Relaxed surfaces of Ti3BO (Cmcm)

Miller indices refer to the conventional cell with roughly a = 3.1 Å, b = 9.9 Å, c = 7.5 Å. A slab's termination, or an adsorbate's site, needn't be the most stable one. Unless it was free, the lattice is the bulk crystal's, which may come from another functional.

A (010) slab (12 B, 12 O and 36 Ti atoms), relaxed in r2SCAN:
60
Lattice="6.1718 0 0 0 7.5166 0 0 0 29.5285" pbc="T T F"
O 0 3.802 7.536
O 0 7.473 7.536
Ti 0 5.637 8.117
Ti 3.086 5.637 8.319
Ti 1.474 0.444 8.738
Ti 4.698 0.444 8.738
Ti 1.474 3.315 8.738
Ti 4.698 3.314 8.738
B 1.509 5.637 9.782
B 4.663 5.637 9.781
B 0 1.879 9.934
B 3.087 1.879 9.891
Ti 0 4.223 10.926
Ti 3.087 4.243 10.888
Ti 3.087 7.031 10.888
Ti 0 7.052 10.926
Ti 1.564 1.879 11.551
Ti 4.608 1.879 11.55
O 1.55 0.003 12.301
O 4.622 0.002 12.3
O 1.55 3.756 12.301
O 4.622 3.756 12.3
Ti 1.549 5.637 13.038
Ti 4.623 5.637 13.041
Ti 0 0.485 13.688
Ti 3.086 0.488 13.689
Ti 0 3.273 13.688
Ti 3.086 3.27 13.689
B 0.001 5.637 14.668
B 3.086 5.637 14.671
B 1.542 1.879 14.861
B 4.629 1.879 14.857
Ti 1.543 4.244 15.841
Ti 4.629 4.247 15.84
Ti 1.543 7.031 15.841
Ti 4.629 7.028 15.84
Ti 3.092 1.879 16.487
Ti 6.166 1.879 16.49
O 3.093 3.761 17.229
O 6.165 3.761 17.228
O 3.093 7.514 17.229
O 6.165 7.514 17.228
Ti 3.106 5.637 17.978
Ti 6.151 5.637 17.977
Ti 1.543 0.465 18.602
Ti 4.628 0.485 18.641
Ti 1.543 3.293 18.602
Ti 4.628 3.273 18.641
B 1.543 5.637 19.594
B 4.628 5.637 19.637
B 0.034 1.879 19.747
B 3.051 1.879 19.747
Ti 0.069 4.202 20.79
Ti 3.016 4.202 20.79
Ti 0.069 7.073 20.79
Ti 3.016 7.073 20.79
Ti 4.629 1.879 21.21
Ti 1.543 1.879 21.411
O 1.543 0.044 21.993
O 1.543 3.714 21.993

A (010) slab (6 B, 6 O and 18 Ti atoms), relaxed in r2SCAN with the first 13 atoms held:
30
Lattice="3.0859 0 0 0 7.5166 0 0 0 28.7784" pbc="T T F"
Ti 1.543 1.879 11.543
O 1.543 0 12.293
O 1.543 3.758 12.293
Ti 1.543 5.637 13.043
Ti 0 0.484 13.685
Ti 0 3.274 13.685
B 0 5.637 14.671
B 1.543 1.879 14.858
Ti 1.543 4.242 15.843
Ti 1.543 7.033 15.843
Ti 0 1.879 16.486
O 0 0 17.236
O 0 3.758 17.236
O 0 3.853 7.542
O 0 7.422 7.542
Ti 0 5.637 8.216
Ti 1.543 0.428 8.666
Ti 1.543 3.331 8.666
B 1.543 5.637 9.765
B 0 1.879 9.928
Ti 0 4.235 10.927
Ti 0 7.04 10.927
Ti 0 5.637 17.989
Ti 1.543 0.477 18.645
Ti 1.543 3.281 18.645
B 1.543 5.637 19.634
B 0 1.879 19.727
Ti 0 4.192 20.742
Ti 0 7.083 20.742
Ti 1.543 1.879 21.325

A (130) slab (10 B, 10 O and 30 Ti atoms), relaxed in r2SCAN:
50
Lattice="6.7718 0 0 0 7.5166 0 0 0 24.7352" pbc="T T F"
B 4.461 5.637 7.424
Ti 6.651 5.637 7.505
O 0.362 0.025 7.778
O 0.362 3.733 7.778
Ti 2.461 4.276 7.775
Ti 2.461 6.999 7.775
Ti 5.069 0.454 8.123
Ti 5.069 3.305 8.123
B 3.174 1.879 8.156
Ti 0.891 1.879 8.381
B 2.273 5.637 9.629
Ti 4.528 5.637 9.63
Ti 0.374 4.231 9.97
Ti 0.374 7.044 9.97
O 5.064 0.007 10.132
O 5.064 3.751 10.132
Ti 2.982 0.485 10.245
Ti 2.982 3.273 10.245
B 1.112 1.879 10.599
Ti 5.647 1.879 10.625
B 0.211 5.637 11.878
Ti 2.456 5.637 11.872
Ti 5.074 4.248 12.214
Ti 5.074 7.027 12.214
O 2.997 0 12.368
O 2.997 3.758 12.368
Ti 0.92 0.49 12.521
Ti 0.92 3.268 12.521
Ti 3.538 1.879 12.863
B 5.783 1.879 12.857
Ti 0.347 5.637 14.11
B 4.882 5.637 14.136
Ti 3.011 4.244 14.49
Ti 3.011 7.031 14.49
O 0.93 3.765 14.603
O 0.93 7.51 14.603
Ti 5.62 0.472 14.765
Ti 5.62 3.286 14.765
Ti 1.465 1.879 15.105
B 3.721 1.879 15.106
Ti 5.103 5.637 16.354
Ti 0.925 4.212 16.612
B 2.82 5.637 16.58
Ti 0.925 7.063 16.612
Ti 3.533 0.518 16.961
Ti 3.533 3.241 16.961
O 5.631 3.783 16.957
O 5.631 7.491 16.957
Ti 6.115 1.879 17.23
B 1.532 1.879 17.311

A (011) slab (8 B, 8 O and 24 Ti atoms), relaxed in r2SCAN with the first 16 atoms held:
40
Lattice="3.0859 0 0 0 12.4187 0 0 0 26.4808" pbc="T T F"
Ti 1.543 11.264 11.064
Ti 1.543 1.919 11.648
B 0 0.141 12.049
O 0 3.32 12.106
O 1.543 9.529 12.106
B 0 6.499 12.162
Ti 1.543 4.721 12.563
Ti 1.543 7.795 13.147
Ti 0 10.345 13.333
Ti 1.543 0.23 13.869
Ti 0 2.78 14.055
Ti 0 5.853 14.64
B 1.543 4.075 15.041
O 0 1.045 15.097
O 1.543 7.254 15.097
B 1.543 10.433 15.154
Ti 0 2.552 7.53
Ti 1.543 4.666 7.922
Ti 0 7.44 8.158
Ti 0 10.359 8.8
O 1.543 11.706 9.008
O 0 5.656 9.055
B 1.543 2.58 9.223
B 1.543 8.58 9.22
Ti 0 0.765 9.496
Ti 0 3.909 10.159
Ti 1.543 6.43 10.321
Ti 0 8.712 10.912
Ti 0 8.688 15.524
Ti 0 11.737 16.173
Ti 1.543 1.887 16.27
Ti 0 4.186 16.878
Ti 1.543 6.726 17.156
B 0 8.182 17.656
Ti 1.543 9.833 17.653
B 0 2.012 17.951
O 1.543 4.908 18.1
O 0 11.282 18.293
Ti 1.543 0.226 18.395
Ti 1.543 3.166 18.927

A (023) slab (20 B, 20 O and 60 Ti atoms), relaxed in r2SCAN:
100
Lattice="6.1718 0 0 1.543 16.6248 0 0 0 25.874" pbc="T T F"
O 1.543 15.011 7.542
O 3.087 8.657 8.293
O 6.171 8.658 8.293
B 3.089 11.792 8.318
B 6.169 11.792 8.318
Ti 1.542 4.349 8.353
Ti 4.63 4.348 8.352
Ti 1.543 7.298 8.434
Ti 4.628 7.298 8.431
Ti 2.999 15.923 8.419
Ti 6.258 15.923 8.419
Ti 3.086 1.604 8.517
Ti 1.543 13.312 8.548
Ti 6.172 1.625 8.622
Ti 1.542 10.172 8.645
Ti 4.63 10.182 8.632
Ti 4.629 13.241 8.604
B 3.087 5.653 9.222
B 6.171 5.655 9.221
O 1.552 2.743 9.546
O 4.62 2.743 9.547
B 1.543 16.395 10.213
B 4.629 16.386 10.163
Ti 3.085 8.575 10.453
Ti 6.172 8.574 10.453
Ti 3.077 11.693 10.515
Ti 6.181 11.693 10.515
O 1.543 13.197 10.613
O 4.629 13.191 10.623
Ti 3.086 3.73 10.658
Ti 6.172 3.737 10.666
Ti 1.552 1.212 10.908
Ti 4.619 1.212 10.908
Ti 1.544 6.075 10.855
Ti 4.628 6.075 10.856
Ti 3.09 14.685 10.86
Ti 6.167 14.685 10.861
B 1.543 10.03 11.176
B 4.629 10.027 11.186
O 3.086 7.119 11.881
O 6.172 7.119 11.879
B 1.544 4.142 12.47
B 4.628 4.142 12.47
Ti 1.543 13.068 12.659
Ti 4.629 13.068 12.661
Ti 1.543 16.172 12.713
Ti 4.629 16.17 12.699
O 1.543 1.01 12.937
O 4.629 1.01 12.937
Ti 1.543 8.155 12.905
Ti 4.629 8.156 12.905
Ti 3.086 10.49 12.969
Ti 6.172 10.489 12.969
Ti 3.086 2.473 13.161
Ti 6.172 2.475 13.175
Ti 3.086 5.577 13.215
Ti 6.172 5.577 13.213
B 3.085 14.503 13.404
B 6.173 14.503 13.404
O 1.543 11.526 13.993
O 4.629 11.526 13.995
B 3.086 8.615 14.698
B 6.172 8.619 14.688
Ti 1.533 0.808 14.966
Ti 4.638 0.808 14.966
Ti 1.538 3.961 15.014
Ti 4.633 3.961 15.013
Ti 3.085 12.571 15.019
Ti 6.173 12.571 15.018
Ti 1.543 14.916 15.216
Ti 4.629 14.908 15.208
O 3.086 5.448 15.261
O 6.172 5.454 15.251
Ti 1.552 6.952 15.359
Ti 4.62 6.952 15.359
Ti 1.543 10.071 15.421
Ti 4.628 10.071 15.421
B 3.086 2.25 15.661
B 6.172 2.259 15.711
O 3.077 15.903 16.328
O 6.181 15.903 16.327
B 1.542 12.993 16.652
B 4.63 12.99 16.653
Ti 3.087 8.474 17.229
Ti 6.171 8.463 17.242
Ti 3.086 0.395 17.252
Ti 3.086 5.334 17.326
Ti 6.172 5.405 17.27
Ti 6.172 0.417 17.357
Ti 3.085 11.347 17.44
Ti 6.172 11.348 17.443
Ti 1.63 2.722 17.455
Ti 4.542 2.722 17.455
Ti 3.087 14.297 17.521
Ti 6.171 14.298 17.522
B 1.54 6.854 17.556
B 4.632 6.854 17.556
O 1.542 9.988 17.581
O 4.63 9.988 17.581
O 3.086 3.635 18.332

A (131) slab (10 B, 10 O and 30 Ti atoms), relaxed in r2SCAN with the first 19 atoms held:
50
Lattice="6.7718 0 0 2.1094 7.8468 0 0 0 24.7766" pbc="T T F"
O 7.216 5.261 10.648
Ti 5.145 5.674 10.954
O 5.106 1.014 11.726
Ti 7.177 1.527 11.698
B 3.234 6.917 11.665
Ti 7.763 6.913 11.678
Ti 3.035 0.5 11.755
B 2.316 2.957 11.787
Ti 4.559 2.961 11.775
Ti 7.177 4.201 12.499
O 5.106 4.614 12.805
Ti 3.035 5.027 13.111
Ti 5.654 6.267 13.836
B 7.897 6.271 13.823
O 2.997 0.367 13.884
Ti 5.068 0.881 13.856
Ti 2.449 2.315 13.932
B 6.978 2.311 13.945
Ti 3.035 7.7 13.912
O 2.564 2.268 7.258
Ti 3.284 0.393 7.437
B 5.39 0.656 7.457
Ti 4.647 2.846 7.48
B 6.63 4.207 7.534
Ti 7.214 1.876 7.56
Ti 2.057 4.168 7.589
Ti 4.612 5.441 8.263
O 2.526 5.844 8.469
Ti 7.234 6.366 8.69
Ti 3.062 7.519 9.461
B 5.338 7.562 9.5
Ti 5.13 1.163 9.624
O 0.451 1.665 9.603
Ti 2.51 2.137 9.552
B 4.424 3.581 9.644
Ti 6.675 3.619 9.651
Ti 2.505 4.838 10.374
Ti 5.097 3.549 14.706
O 3.022 3.971 14.947
Ti 7.692 4.389 15.288
Ti 2.975 0.28 15.929
Ti 3.548 5.646 15.925
Ti 7.158 1.627 16.02
B 5.771 5.623 15.981
Ti 7.715 7.071 16.013
O 3.034 7.546 16.16
B 4.889 1.647 16.295
Ti 2.905 2.936 16.693
O 0.918 3.184 17.098
Ti 5.799 3.756 17.231

A (132) slab (12 B, 12 O and 36 Ti atoms), relaxed in r2SCAN:
60
Lattice="6.7718 0 0 -2.5531 8.7631 0 0 0 25.4355" pbc="T T F"
Ti 0.703 7.771 7.471
B 2.811 8.082 7.511
Ti -0.238 4.882 7.606
O 2.55 0.91 7.719
Ti 0.437 0.426 7.924
O 4.65 5.268 7.948
Ti 4.603 1.392 8.053
Ti 2.669 5.732 8.208
B -0.182 2.756 8.428
Ti 2.023 2.694 8.485
Ti -1.574 6.634 9.285
B 0.704 6.616 9.285
Ti 4.615 3.803 9.399
O 2.554 4.132 9.769
Ti 2.578 8.015 9.751
Ti 2.502 0.231 9.92
O -2.12 8.526 9.862
Ti 0.483 4.444 10.162
B 4.409 1.592 10.335
Ti -0.115 1.636 10.374
B -1.436 5.491 11.206
Ti 3.09 5.477 11.192
Ti 2.513 2.65 11.366
Ti 0.468 6.848 11.647
O 0.445 2.977 11.763
O 2.549 7.345 11.769
Ti -2.145 7.86 11.859
Ti 5.139 3.317 12.128
B 2.32 0.457 12.301
Ti 4.557 0.467 12.284
B 3.23 4.332 13.135
Ti 0.993 4.323 13.152
Ti 0.411 1.473 13.308
Ti -1.63 5.693 13.577
O 5.106 1.812 13.673
O 0.448 6.208 13.666
Ti 2.529 6.704 13.788
Ti 3.037 2.14 14.07
B -2.339 8.061 14.23
Ti -0.094 8.075 14.243
B 1.141 3.197 15.1
Ti 5.665 3.153 15.061
Ti 5.067 0.345 15.273
Ti 3.048 4.558 15.515
O 5.117 5.026 15.573
O 2.996 0.657 15.666
Ti 0.418 5.537 15.684
Ti 0.935 0.986 16.037
B 2.293 6.936 16.15
Ti 4.571 6.919 16.15
B 5.732 2.034 17.008
Ti 3.527 2.096 16.95
Ti 0.327 7.82 17.227
Ti 0.947 3.397 17.382
Ti 5.113 4.363 17.511
O -1.653 8.284 17.488
O 3 3.879 17.717
Ti 3.235 8.67 17.829
B 0.186 5.47 17.924
Ti 2.294 5.782 17.965

A (011) slab (16 B, 16 O and 48 Ti atoms), relaxed in r2SCAN:
80
Lattice="3.0859 0 0 0 24.8375 0 0 0 27.2028" pbc="T T F"
Ti 0 2.549 7.521
Ti 1.543 4.661 7.928
Ti 0 7.445 8.187
Ti 0 19.86 8.328
Ti 0 10.345 8.79
Ti 0 22.738 8.833
O 1.543 11.709 8.886
O 1.543 24.087 9.001
O 0 5.652 9.069
O 0 18.117 9.132
B 1.543 2.56 9.213
B 1.543 8.577 9.262
B 1.543 20.995 9.336
Ti 0 0.736 9.483
Ti 0 13.149 9.496
B 1.543 14.808 9.478
Ti 0 16.263 9.978
Ti 0 3.892 10.154
Ti 1.543 6.425 10.338
Ti 1.543 18.825 10.372
Ti 0 8.7 10.947
Ti 1.543 11.237 10.996
Ti 0 21.114 11.011
Ti 1.543 23.653 11.063
Ti 1.543 1.872 11.615
Ti 1.543 14.298 11.606
B 0 0.12 12.032
B 0 12.544 11.966
O 0 15.748 11.992
O 0 3.297 12.08
O 1.543 9.549 12.135
B 0 6.499 12.19
O 1.543 21.959 12.2
B 0 18.951 12.253
Ti 1.543 17.157 12.537
Ti 1.543 4.725 12.579
Ti 1.543 7.798 13.181
Ti 1.543 20.205 13.238
Ti 0 10.346 13.349
Ti 0 22.768 13.388
Ti 1.543 12.643 13.814
Ti 1.543 0.228 13.854
Ti 0 2.776 14.022
Ti 0 15.207 13.964
Ti 0 5.849 14.623
Ti 0 18.254 14.666
B 1.543 16.46 14.949
B 1.543 4.076 15.013
O 0 13.452 15.003
O 0 1.025 15.068
O 1.543 7.278 15.123
B 1.543 10.454 15.171
O 1.543 19.663 15.21
B 1.543 22.868 15.237
Ti 0 8.702 15.588
Ti 0 21.114 15.597
Ti 0 11.758 16.139
Ti 1.543 14.297 16.192
Ti 0 24.175 16.207
Ti 1.543 1.874 16.255
Ti 0 16.587 16.83
Ti 0 4.149 16.864
Ti 1.543 6.682 17.049
Ti 1.543 19.149 17.224
Ti 1.543 9.838 17.72
B 0 20.603 17.725
Ti 1.543 22.263 17.707
B 0 1.998 17.941
B 0 14.416 17.867
B 0 8.014 17.99
O 1.543 4.922 18.134
O 1.543 17.295 18.071
O 0 11.325 18.202
O 0 23.702 18.317
Ti 1.543 0.229 18.412
Ti 1.543 12.674 18.37
Ti 1.543 15.552 18.875
Ti 1.543 3.129 19.016
Ti 0 5.913 19.275
Ti 1.543 8.026 19.681

A (131) slab (20 B, 20 O and 60 Ti atoms), relaxed in r2SCAN:
100
Lattice="6.7718 0 0 -2.5531 15.6936 0 0 0 25.6103" pbc="T T F"
O 2.554 2.284 7.29
Ti 3.272 0.385 7.478
B 5.368 0.683 7.458
Ti 4.625 2.852 7.517
Ti 0.441 1.884 7.595
B -0.142 4.219 7.558
Ti 2.038 4.195 7.613
Ti 4.61 5.451 8.269
Ti -0.255 13.3 8.319
O 2.503 5.942 8.416
O -2.136 13.767 8.561
Ti 2.659 14.274 8.698
Ti 0.443 6.256 8.874
B 5.305 7.625 9.303
O 2.494 9.497 9.439
Ti 3.02 7.545 9.522
Ti -1.582 15.401 9.535
B 0.696 15.396 9.522
O 0.436 1.674 9.642
Ti 2.503 2.135 9.58
Ti 4.565 9.989 9.566
B -0.217 11.444 9.622
Ti 5.13 1.156 9.652
Ti -0.112 3.609 9.678
B 4.408 3.607 9.67
Ti 0.439 8.968 9.666
Ti 1.993 11.407 9.705
Ti 4.594 12.67 10.319
Ti 2.507 4.843 10.374
O 2.545 13.1 10.608
O 0.423 5.272 10.675
Ti 5.107 5.694 10.917
Ti 0.471 13.498 10.902
B 3.237 6.922 11.648
Ti 0.413 1.514 11.745
Ti 1 6.925 11.67
Ti 5.106 8.374 11.695
O 0.412 8.864 11.712
Ti 2.5 9.374 11.677
Ti 3.087 14.745 11.678
B -1.436 14.762 11.671
Ti 3.022 0.483 11.767
O 5.104 0.999 11.778
B 2.317 2.951 11.806
Ti 4.56 2.952 11.814
Ti -0.112 10.817 11.772
B 4.405 10.766 11.751
Ti 0.414 4.193 12.524
Ti 2.508 12.049 12.524
O 5.106 4.614 12.805
O 0.444 12.461 12.805
Ti 3.026 5.035 13.086
Ti -1.621 12.872 13.086
B 1.124 6.277 13.805
Ti 5.652 6.276 13.796
O 5.109 8.229 13.832
Ti 0.419 8.745 13.843
Ti 0.999 14.105 13.838
O 3.028 0.364 13.899
Ti 5.106 0.854 13.915
Ti 2.441 2.303 13.941
Ti 3.027 7.714 13.866
B 2.323 10.16 13.939
Ti 4.573 10.177 13.933
B 3.254 14.155 13.859
Ti -1.613 15.547 13.934
B 0.204 2.306 13.963
Ti 5.106 3.534 14.693
Ti 0.417 11.423 14.708
O 3.018 3.956 14.935
O -1.657 11.821 15.002
Ti 0.933 4.385 15.236
Ti 3.065 12.251 15.292
Ti 3.002 0.26 15.944
Ti 3.553 5.619 15.932
B 5.805 5.621 15.941
Ti -1.105 13.515 15.905
Ti 0.938 7.093 16.03
O 3.004 7.554 15.969
Ti 5.083 8.072 15.958
B 1.104 13.477 15.988
Ti 3.094 14.932 16.045
Ti 0.421 1.683 16.089
B 0.192 9.526 16.088
Ti 2.47 9.521 16.076
O -1.607 15.425 16.171
B 4.908 1.603 16.307
Ti 2.997 2.972 16.736
Ti 5.001 10.647 16.913
O 3.023 11.154 17.049
O 0.937 3.286 17.195
Ti 5.603 3.776 17.341
Ti 1.143 11.621 17.291
Ti 1.402 5.033 17.998
Ti 2.999 7.344 18.015
B 3.583 5.009 18.052
Ti 5.588 6.376 18.093
Ti 0.169 8.843 18.132
B 4.845 8.545 18.152
O 0.887 6.944 18.32
